Relaxed structures: amorphous Al0.8Sr0.2O1.4 on 4H-SiC

The learned potential PET-MAD made the insulator by melting and quenching. DFT then relaxed each cell, the stacks only partly.

A periodic stack with two interfaces, and hydrogen caps where the channel is cut (Al36C120H24O75Si120Sr9), relaxed in r2SCAN:
384
Lattice="9.2284 5.328 0 -9.2284 5.328 0 0 0 45.548" pbc="T T T"
Si -4.641 2.679 0
Si 6.125 5.26 0.007
Si 3.102 5.361 0.041
Si -0.017 0.015 0.053
Si -6.17 5.328 0.111
Si 1.528 7.984 0.16
C 1.534 4.44 0.51
C 6.149 7.099 0.511
C -0.013 1.807 0.595
C 3.065 1.78 0.625
C -4.631 4.431 0.648
C -1.561 4.446 0.576
C -3.094 7.112 0.59
C -1.538 9.741 0.596
C 4.59 4.438 0.687
C -7.709 4.454 0.685
C -0.02 7.091 0.651
C 3.091 7.113 0.684
Si -3.075 1.776 2.474
Si -0.003 1.788 2.495
Si 3.073 1.781 2.515
Si -4.615 4.435 2.533
Si -1.541 4.439 2.483
Si 1.536 4.434 2.477
Si 4.611 4.437 2.534
Si -3.076 7.107 2.492
Si -0.013 7.097 2.521
Si 3.088 7.102 2.548
Si -1.538 9.756 2.501
Si -7.696 4.445 2.551
C -1.538 0.888 3.142
C 1.538 0.888 3.142
C -6.152 3.552 3.142
C -3.076 3.552 3.142
C 0 3.552 3.142
C 3.076 3.552 3.142
C 6.152 3.552 3.142
C -4.614 6.216 3.142
C -1.538 6.216 3.142
C 1.538 6.216 3.142
C 4.614 6.216 3.142
C 0 8.88 3.142
Si -1.538 0.888 5.036
Si 1.538 0.888 5.036
Si -6.152 3.552 5.036
Si -3.076 3.552 5.036
Si 0 3.552 5.036
Si 3.076 3.552 5.036
Si 6.152 3.552 5.036
Si -4.614 6.216 5.036
Si -1.538 6.216 5.036
Si 1.538 6.216 5.036
Si 4.614 6.216 5.036
Si 0 8.88 5.036
C -3.076 1.776 5.666
C 0 1.776 5.666
C 3.076 1.776 5.666
C -7.69 4.44 5.666
C -4.614 4.44 5.666
C -1.538 4.44 5.666
C 1.538 4.44 5.666
C 4.614 4.44 5.666
C 7.69 4.44 5.666
C -3.076 7.104 5.666
C 0 7.104 5.666
C 3.076 7.104 5.666
Si -3.076 1.776 7.554
Si 0 1.776 7.554
Si 3.076 1.776 7.554
Si -7.69 4.44 7.554
Si -4.614 4.44 7.554
Si -1.538 4.44 7.554
Si 1.538 4.44 7.554
Si 4.614 4.44 7.554
Si 7.69 4.44 7.554
Si -3.076 7.104 7.554
Si 0 7.104 7.554
Si 3.076 7.104 7.554
C 0 0 8.178
C -4.614 2.664 8.178
C -1.538 2.664 8.178
C 1.538 2.664 8.178
C 4.614 2.664 8.178
C -6.152 5.328 8.178
C -3.076 5.328 8.178
C 0 5.328 8.178
C 3.076 5.328 8.178
C 6.152 5.328 8.178
C -1.538 7.992 8.178
C 1.538 7.992 8.178
Si 0 0 10.071
Si -4.614 2.664 10.071
Si -1.538 2.664 10.071
Si 1.538 2.664 10.071
Si 4.614 2.664 10.071
Si -6.152 5.328 10.071
Si -3.076 5.328 10.071
Si 0 5.328 10.071
Si 3.076 5.328 10.071
Si 6.152 5.328 10.071
Si -1.538 7.992 10.071
Si 1.538 7.992 10.071
C -3.076 1.776 10.702
C 0 1.776 10.702
C 3.076 1.776 10.702
C -7.69 4.44 10.702
C -4.614 4.44 10.702
C -1.538 4.44 10.702
C 1.538 4.44 10.702
C 4.614 4.44 10.702
C 7.69 4.44 10.702
C -3.076 7.104 10.702
C 0 7.104 10.702
C 3.076 7.104 10.702
H -3.076 1.776 11.772
H 0 1.776 11.772
H 3.076 1.776 11.772
H -7.69 4.44 11.772
H -4.614 4.44 11.772
H -1.538 4.44 11.772
H 1.538 4.44 11.772
H 4.614 4.44 11.772
H 7.69 4.44 11.772
H -3.076 7.104 11.772
H 0 7.104 11.772
H 3.076 7.104 11.772
H -3.076 1.776 15.632
H 0 1.776 15.632
H 3.076 1.776 15.632
H -7.69 4.44 15.632
H -4.614 4.44 15.632
H -1.538 4.44 15.632
H 1.538 4.44 15.632
H 4.614 4.44 15.632
H 7.69 4.44 15.632
H -3.076 7.104 15.632
H 0 7.104 15.632
H 3.076 7.104 15.632
C -3.076 1.776 16.702
C 0 1.776 16.702
C 3.076 1.776 16.702
C -7.69 4.44 16.702
C -4.614 4.44 16.702
C -1.538 4.44 16.702
C 1.538 4.44 16.702
C 4.614 4.44 16.702
C 7.69 4.44 16.702
C -3.076 7.104 16.702
C 0 7.104 16.702
C 3.076 7.104 16.702
Si 0 0 17.333
Si -4.614 2.664 17.333
Si -1.538 2.664 17.333
Si 1.538 2.664 17.333
Si 4.614 2.664 17.333
Si -6.152 5.328 17.333
Si -3.076 5.328 17.333
Si 0 5.328 17.333
Si 3.076 5.328 17.333
Si 6.152 5.328 17.333
Si -1.538 7.992 17.333
Si 1.538 7.992 17.333
C 0 0 19.227
C -4.614 2.664 19.227
C -1.538 2.664 19.227
C 1.538 2.664 19.227
C 4.614 2.664 19.227
C -6.152 5.328 19.227
C -3.076 5.328 19.227
C 0 5.328 19.227
C 3.076 5.328 19.227
C 6.152 5.328 19.227
C -1.538 7.992 19.227
C 1.538 7.992 19.227
Si -3.076 1.776 19.85
Si 0 1.776 19.85
Si 3.076 1.776 19.85
Si -7.69 4.44 19.85
Si -4.614 4.44 19.85
Si -1.538 4.44 19.85
Si 1.538 4.44 19.85
Si 4.614 4.44 19.85
Si 7.69 4.44 19.85
Si -3.076 7.104 19.85
Si 0 7.104 19.85
Si 3.076 7.104 19.85
C -3.076 1.776 21.738
C 0 1.776 21.738
C 3.076 1.776 21.738
C -7.69 4.44 21.738
C -4.614 4.44 21.738
C -1.538 4.44 21.738
C 1.538 4.44 21.738
C 4.614 4.44 21.738
C 7.69 4.44 21.738
C -3.076 7.104 21.738
C 0 7.104 21.738
C 3.076 7.104 21.738
Si -1.538 0.888 22.369
Si 1.538 0.888 22.369
Si -6.152 3.552 22.369
Si -3.076 3.552 22.369
Si 0 3.552 22.369
Si 3.076 3.552 22.369
Si 6.152 3.552 22.369
Si -4.614 6.216 22.369
Si -1.538 6.216 22.369
Si 1.538 6.216 22.369
Si 4.614 6.216 22.369
Si 0 8.88 22.369
C -1.538 0.888 24.262
C 1.538 0.888 24.262
C -6.152 3.552 24.262
C -3.076 3.552 24.262
C 0 3.552 24.262
C 3.076 3.552 24.262
C 6.152 3.552 24.262
C -4.614 6.216 24.262
C -1.538 6.216 24.262
C 1.538 6.216 24.262
C 4.614 6.216 24.262
C 0 8.88 24.262
Si -3.073 1.779 24.886
Si 0.003 1.775 24.895
Si 3.075 1.776 24.909
Si -4.612 4.441 24.882
Si -1.534 4.442 24.91
Si 1.545 4.441 24.904
Si 4.621 4.439 24.886
Si 7.69 4.443 24.867
Si -3.071 7.09 24.922
Si 0 7.095 24.89
Si 3.079 7.096 24.884
Si 1.53 9.765 24.899
C -4.612 4.435 26.745
C 7.69 4.455 26.72
C -3.065 1.793 26.791
C 0.012 1.778 26.788
C -1.514 4.439 26.829
C 1.567 4.441 26.802
C 4.647 4.434 26.764
C -6.149 7.101 26.831
C 0 7.082 26.78
C 3.09 7.078 26.761
C 1.516 9.755 26.801
C -3.053 7.061 26.852
Si -1.52 2.664 27.386
Si 1.542 2.674 27.446
Si -6.148 5.303 27.385
Si 0.042 5.325 27.441
Si 3.12 5.312 27.439
Si 6.185 5.341 27.361
Si 9.19 5.333 27.419
Si 1.542 7.943 27.353
Si -4.585 7.982 27.404
Si -1.513 8.03 27.39
Si 4.598 7.997 27.368
Si -3.088 5.25 27.497
O -4.727 2.769 29.001
O 4.709 2.796 29.036
O -6.162 5.169 29.012
O 6.17 5.404 29.044
O 1.586 7.847 28.996
O -1.404 8.242 28.979
O -1.478 2.655 29.088
O 1.402 2.729 29.094
O -3.143 4.997 29.139
O 0.151 5.205 29.118
O 3.307 5.237 29.067
O 8.96 5.374 29.057
Al 4.748 4.458 29.706
Al 2.725 8.943 29.851
Al 0.004 3.413 29.965
Al -3.576 3.504 30.25
Al 7.605 6.253 30.199
Al -0.213 9.013 30.218
Al 0.701 6.198 30.701
Sr -2.776 7.139 30.654
Sr -7.056 6.408 30.896
O 1.386 9.516 30.865
O -0.195 1.942 31.14
O -0.437 7.413 31.068
O -2.955 1.957 31.161
O -5.262 3.596 31.169
O 7.822 4.722 31.215
O 5.115 3.961 31.308
O 0.059 4.53 31.425
O -2.889 4.655 31.728
O 2.111 6.614 31.729
Al 3.497 7.554 32.236
Al -1.32 4.359 32.566
Al -0.149 1.805 32.924
Al 5.077 4.6 32.889
Al -4.272 4.843 32.916
O 4.4 6.203 32.883
Al -1.205 9.755 32.945
Al -3.251 1.881 33.03
O -5.645 5.982 33.004
O 0.08 0.154 33.387
O -1.66 2.724 33.375
O -4.519 3.179 33.462
O -1.603 8.223 33.555
O 6.564 5.405 33.72
O 4.139 3.513 33.799
Sr 1.859 4.787 33.799
O 0.996 2.635 33.887
O -0.76 5.311 33.889
O -3.355 6.147 33.898
Al -4.834 7.158 34.119
Al -1.707 6.713 34.38
Sr -7.454 5.838 35.134
Al 6.636 5.43 35.676
O -5.286 7.033 35.776
Sr -0.73 3.21 35.872
O 5.797 6.935 36.003
O -1.336 6.867 36.078
O 8.299 5.605 36.203
O 6.113 3.816 36.26
O 1.2 4.73 36.253
Al 4.71 2.783 36.905
O 1.369 2.034 36.98
Sr 0.931 6.965 37.089
O 1.497 9.623 37.074
Al -2.065 7.978 37.197
Al 2.019 3.65 37.309
Al 4.993 7.59 37.455
O 3.682 3.97 37.595
Al -0.15 10.192 37.599
O -4.569 3.996 37.835
O 3.253 7.288 37.767
O -3.433 7.292 38.045
O -0.832 8.695 38.15
Al -6.344 3.853 38.153
Al 1.461 1.536 38.684
O 6.033 6.911 38.754
O -0.217 0.875 38.903
O -1.094 3.722 38.859
O 1.631 3.271 39.11
O -6.514 5.688 39.094
Al -1.626 2.077 39.352
O 0.965 5.88 39.391
Sr -3.404 5.278 39.504
Sr 3.952 5.373 39.627
O 1.962 8.729 39.676
Al 0.335 4.27 39.772
Al 1.231 7.276 40.354
Al -6.748 4.954 40.718
O -1.652 2.252 41.095
O -5.118 4.658 41.43
O 1.987 1.326 41.528
O 0.499 3.802 41.508
O -0.109 7.399 41.592
O 3.429 3.85 41.679
O -1.828 5.143 41.685
O 2.408 7.197 41.725
O 4.939 5.877 41.901
O 1.285 9.782 41.996
Al 1.996 3.005 42.056
Al -1.177 3.561 42.2
Sr 7.505 5.554 42.255
Al 1.103 8.187 42.6
Al -1.132 6.376 42.747
Al 3.765 6.84 42.771
Al 4.503 4.381 43.005
Al -4.721 4.602 43.11
Al -7.67 5.898 43.097
O 1.589 2.401 43.793
O -1.476 2.733 43.763
O -4.784 2.854 43.811
O -0.149 5.396 43.849
O -1.478 7.785 43.824
O 4.487 2.847 43.917
O -3.333 5.288 43.913
O 3.334 5.516 43.94
O 0.083 0.087 43.967
O 6.024 4.989 43.96
O -6.178 5.301 43.968
O 1.663 7.916 44.124
Si -1.533 2.693 45.411
Si 1.543 2.639 45.469
Si 4.594 2.687 45.52
Si -3.117 5.338 45.538
Si -0.031 5.346 45.475
Si -1.541 7.952 45.467

A periodic stack with two interfaces, and hydrogen caps where the channel is cut (Al36C120H24O75Si120Sr9), relaxed in r2SCAN:
384
Lattice="9.2284 5.328 0 -9.2284 5.328 0 0 0 46.1382" pbc="T T T"
Si -1.572 7.943 0.019
Si -0.021 10.618 0.008
Si 1.554 2.625 0.128
Si -6.192 5.318 0.061
Si -3.051 5.308 0.14
C 4.596 4.391 0.548
C 3.091 7.074 0.536
C -0.009 1.738 0.644
C -4.624 4.43 0.646
C -1.526 4.395 0.623
C 0.004 7.076 0.569
C 6.138 7.093 0.6
C -1.56 9.737 0.614
C 1.514 9.73 0.598
C 1.533 4.424 0.664
C -6.129 7.079 0.656
C -3.081 7.073 0.687
Si -0.006 1.767 2.526
Si -4.618 4.436 2.533
Si -1.531 4.429 2.525
Si 1.539 4.444 2.529
Si 4.609 4.428 2.481
Si -6.14 7.101 2.529
Si -3.08 7.103 2.542
Si 0.005 7.099 2.485
Si 3.08 7.096 2.474
Si 6.146 7.103 2.501
Si -1.541 9.761 2.508
Si 1.529 9.758 2.503
C -1.538 0.888 3.142
C 1.538 0.888 3.142
C -6.152 3.552 3.142
C -3.076 3.552 3.142
C 0 3.552 3.142
C 3.076 3.552 3.142
C 6.152 3.552 3.142
C -4.614 6.216 3.142
C -1.538 6.216 3.142
C 1.538 6.216 3.142
C 4.614 6.216 3.142
C 0 8.88 3.142
Si -1.538 0.888 5.036
Si 1.538 0.888 5.036
Si -6.152 3.552 5.036
Si -3.076 3.552 5.036
Si 0 3.552 5.036
Si 3.076 3.552 5.036
Si 6.152 3.552 5.036
Si -4.614 6.216 5.036
Si -1.538 6.216 5.036
Si 1.538 6.216 5.036
Si 4.614 6.216 5.036
Si 0 8.88 5.036
C -3.076 1.776 5.666
C 0 1.776 5.666
C 3.076 1.776 5.666
C -7.69 4.44 5.666
C -4.614 4.44 5.666
C -1.538 4.44 5.666
C 1.538 4.44 5.666
C 4.614 4.44 5.666
C 7.69 4.44 5.666
C -3.076 7.104 5.666
C 0 7.104 5.666
C 3.076 7.104 5.666
Si -3.076 1.776 7.554
Si 0 1.776 7.554
Si 3.076 1.776 7.554
Si -7.69 4.44 7.554
Si -4.614 4.44 7.554
Si -1.538 4.44 7.554
Si 1.538 4.44 7.554
Si 4.614 4.44 7.554
Si 7.69 4.44 7.554
Si -3.076 7.104 7.554
Si 0 7.104 7.554
Si 3.076 7.104 7.554
C 0 0 8.178
C -4.614 2.664 8.178
C -1.538 2.664 8.178
C 1.538 2.664 8.178
C 4.614 2.664 8.178
C -6.152 5.328 8.178
C -3.076 5.328 8.178
C 0 5.328 8.178
C 3.076 5.328 8.178
C 6.152 5.328 8.178
C -1.538 7.992 8.178
C 1.538 7.992 8.178
Si 0 0 10.071
Si -4.614 2.664 10.071
Si -1.538 2.664 10.071
Si 1.538 2.664 10.071
Si 4.614 2.664 10.071
Si -6.152 5.328 10.071
Si -3.076 5.328 10.071
Si 0 5.328 10.071
Si 3.076 5.328 10.071
Si 6.152 5.328 10.071
Si -1.538 7.992 10.071
Si 1.538 7.992 10.071
C -3.076 1.776 10.702
C 0 1.776 10.702
C 3.076 1.776 10.702
C -7.69 4.44 10.702
C -4.614 4.44 10.702
C -1.538 4.44 10.702
C 1.538 4.44 10.702
C 4.614 4.44 10.702
C 7.69 4.44 10.702
C -3.076 7.104 10.702
C 0 7.104 10.702
C 3.076 7.104 10.702
H -3.076 1.776 11.772
H 0 1.776 11.772
H 3.076 1.776 11.772
H -7.69 4.44 11.772
H -4.614 4.44 11.772
H -1.538 4.44 11.772
H 1.538 4.44 11.772
H 4.614 4.44 11.772
H 7.69 4.44 11.772
H -3.076 7.104 11.772
H 0 7.104 11.772
H 3.076 7.104 11.772
H -3.076 1.776 15.632
H 0 1.776 15.632
H 3.076 1.776 15.632
H -7.69 4.44 15.632
H -4.614 4.44 15.632
H -1.538 4.44 15.632
H 1.538 4.44 15.632
H 4.614 4.44 15.632
H 7.69 4.44 15.632
H -3.076 7.104 15.632
H 0 7.104 15.632
H 3.076 7.104 15.632
C -3.076 1.776 16.702
C 0 1.776 16.702
C 3.076 1.776 16.702
C -7.69 4.44 16.702
C -4.614 4.44 16.702
C -1.538 4.44 16.702
C 1.538 4.44 16.702
C 4.614 4.44 16.702
C 7.69 4.44 16.702
C -3.076 7.104 16.702
C 0 7.104 16.702
C 3.076 7.104 16.702
Si 0 0 17.333
Si -4.614 2.664 17.333
Si -1.538 2.664 17.333
Si 1.538 2.664 17.333
Si 4.614 2.664 17.333
Si -6.152 5.328 17.333
Si -3.076 5.328 17.333
Si 0 5.328 17.333
Si 3.076 5.328 17.333
Si 6.152 5.328 17.333
Si -1.538 7.992 17.333
Si 1.538 7.992 17.333
C 0 0 19.227
C -4.614 2.664 19.227
C -1.538 2.664 19.227
C 1.538 2.664 19.227
C 4.614 2.664 19.227
C -6.152 5.328 19.227
C -3.076 5.328 19.227
C 0 5.328 19.227
C 3.076 5.328 19.227
C 6.152 5.328 19.227
C -1.538 7.992 19.227
C 1.538 7.992 19.227
Si -3.076 1.776 19.85
Si 0 1.776 19.85
Si 3.076 1.776 19.85
Si -7.69 4.44 19.85
Si -4.614 4.44 19.85
Si -1.538 4.44 19.85
Si 1.538 4.44 19.85
Si 4.614 4.44 19.85
Si 7.69 4.44 19.85
Si -3.076 7.104 19.85
Si 0 7.104 19.85
Si 3.076 7.104 19.85
C -3.076 1.776 21.738
C 0 1.776 21.738
C 3.076 1.776 21.738
C -7.69 4.44 21.738
C -4.614 4.44 21.738
C -1.538 4.44 21.738
C 1.538 4.44 21.738
C 4.614 4.44 21.738
C 7.69 4.44 21.738
C -3.076 7.104 21.738
C 0 7.104 21.738
C 3.076 7.104 21.738
Si -1.538 0.888 22.369
Si 1.538 0.888 22.369
Si -6.152 3.552 22.369
Si -3.076 3.552 22.369
Si 0 3.552 22.369
Si 3.076 3.552 22.369
Si 6.152 3.552 22.369
Si -4.614 6.216 22.369
Si -1.538 6.216 22.369
Si 1.538 6.216 22.369
Si 4.614 6.216 22.369
Si 0 8.88 22.369
C -1.538 0.888 24.262
C 1.538 0.888 24.262
C -6.152 3.552 24.262
C -3.076 3.552 24.262
C 0 3.552 24.262
C 3.076 3.552 24.262
C 6.152 3.552 24.262
C -4.614 6.216 24.262
C -1.538 6.216 24.262
C 1.538 6.216 24.262
C 4.614 6.216 24.262
C 0 8.88 24.262
Si -3.071 1.781 24.901
Si -0.008 1.777 24.912
Si 3.077 1.784 24.886
Si -7.69 4.449 24.898
Si -4.622 4.439 24.884
Si -1.543 4.443 24.878
Si 1.546 4.437 24.884
Si 4.619 4.442 24.898
Si -3.061 7.116 24.893
Si -0.003 7.112 24.904
Si 3.076 7.106 24.883
Si -1.54 9.763 24.931
C 3.079 7.119 26.75
C -3.063 1.809 26.787
C -0.024 1.802 26.834
C 3.084 1.815 26.751
C 1.552 4.44 26.773
C -7.69 4.48 26.79
C -4.638 4.458 26.772
C -1.55 4.477 26.761
C 4.63 4.461 26.787
C -3.037 7.146 26.772
C 0.014 7.133 26.801
C 7.69 4.445 26.878
Si 0.029 5.349 27.333
Si -3.117 5.378 27.307
Si 0 0.026 27.439
Si -4.623 2.684 27.41
Si -1.563 2.725 27.449
Si 1.547 2.667 27.414
Si 4.645 2.684 27.404
Si 3.079 5.343 27.366
Si -6.153 5.387 27.391
Si 6.148 5.367 27.443
Si 1.569 8.016 27.394
Si -1.504 7.992 27.561
O 1.511 2.612 29.047
O -0.043 5.238 28.959
O -3.152 5.406 28.971
O 3.14 5.394 29.012
O -6.114 5.564 29.033
O -4.475 7.872 29.003
O 4.584 7.878 29.024
O 1.594 8.106 29.014
O -1.628 2.983 29.127
O -9.155 5.334 29.123
O 6.029 5.527 29.087
O -1.353 7.986 29.229
Al -1.617 4.735 29.569
Al 4.504 6.276 29.693
Al -4.759 6.398 29.897
Al 0.895 9.306 30.004
Al 1.684 1.431 30.353
Sr 1.618 4.484 30.703
Sr -1.718 1.131 30.866
Al -1.13 7.488 30.942
O -1.384 5.656 31.042
O 3.217 1.946 31.083
O -7.628 5.151 31.124
O -4.202 5.684 31.414
O 4.543 6.176 31.395
O 0.295 8.467 31.479
O 0.504 2.319 31.559
Al -2.73 5.913 32.314
O -2.182 7.611 32.35
Al -5.517 6.452 32.578
Al 1.371 9.729 32.711
Al 3.849 5.729 32.875
O 2.471 4.683 33.06
O -6.147 4.809 33.24
Al 0.81 2.14 33.295
O 0.378 0.425 33.497
O -2.427 1.544 33.496
O -2.04 4.798 33.456
O 2.557 2.162 33.715
O -4.147 6.368 33.839
O 4.854 4.695 33.927
Al -2.178 3.203 34.016
O 3.389 7.08 33.967
O 0.996 8.823 34.314
O -0.307 3.121 34.492
Al 3.256 3.682 34.456
Al -4.897 4.913 34.492
Al 6.278 5.514 34.569
O 0.443 6.273 34.796
Al 1.797 7.322 34.76
Sr -1.933 7.379 34.763
O -3.847 3.531 34.877
Al 0.065 10.203 34.98
O 7.602 4.528 35.141
Al 0.354 4.622 35.329
Al 4.436 7.455 35.389
O 1.999 4.182 35.785
O 4.169 3.083 35.943
O -5.613 5.378 36.036
O 5.676 6.415 35.982
O 2.855 7.662 36.26
O -8.605 5.644 36.443
Al -4.776 6.875 36.665
O -0.609 4.981 36.847
O -3.133 6.391 36.929
Al -7.012 5.605 37.103
Sr -1.515 1.541 37.305
Al 2.8 3.616 37.328
O 2.952 1.775 37.737
Al -2.175 5.203 37.738
Al 2.678 7.859 37.975
O -2.733 3.606 38.104
O -6.932 4.275 38.32
O 3.884 4.561 38.36
Al 0.363 5.382 38.351
O 1.343 3.974 38.466
O 1.315 6.919 38.597
O 4.182 7.436 38.816
Al 4.827 5.731 39.136
O -1.224 5.736 39.224
O 6.581 6.032 39.176
Al -3.748 3.234 39.468
O -4.71 4.636 39.902
Al -6.49 4.699 40.002
O -3.541 7.264 40.171
Al 1.089 7.44 40.353
Sr 2.633 3.943 40.535
Al -1.855 6.993 40.471
O -0.517 8.084 40.476
O -6.412 6.317 40.727
Al -4.62 6.14 40.858
Al 6.487 6.319 40.947
O -2.962 2.758 40.971
O 4.805 5.633 40.95
O 2.06 8.797 41.002
O 1.585 6.094 41.292
O 7.745 5.961 42.108
O -1.905 6.587 42.229
O 1.07 3.475 42.304
Sr -1.347 4.12 42.498
O -4.345 5.652 42.522
Sr 3.362 6.912 42.727
Sr 1.58 1.107 42.878
Sr -0.186 8.449 42.912
Al -3.031 6.878 43.617
Al 1.458 4.203 43.834
Al 7.585 6.141 43.818
Al -4.645 4.679 43.941
O -4.579 2.971 44.42
O 2.86 5.154 44.417
O -4.415 7.709 44.434
O 1.591 7.952 44.393
O -1.52 2.471 44.457
O 0.055 5.077 44.479
O -6.148 5.295 44.549
O 9.069 5.338 44.466
O 6.176 5.403 44.488
O -1.755 7.81 44.537
O -3.074 5.298 44.592
O 1.625 2.659 44.654
Si 1.547 7.956 46.005
Si -1.533 2.622 46.12
Si -4.607 2.676 46.091
Si 0.001 5.285 46.119
Si 3.051 5.274 46.077
Si 6.12 5.301 46.116
Si -4.588 7.921 46.053
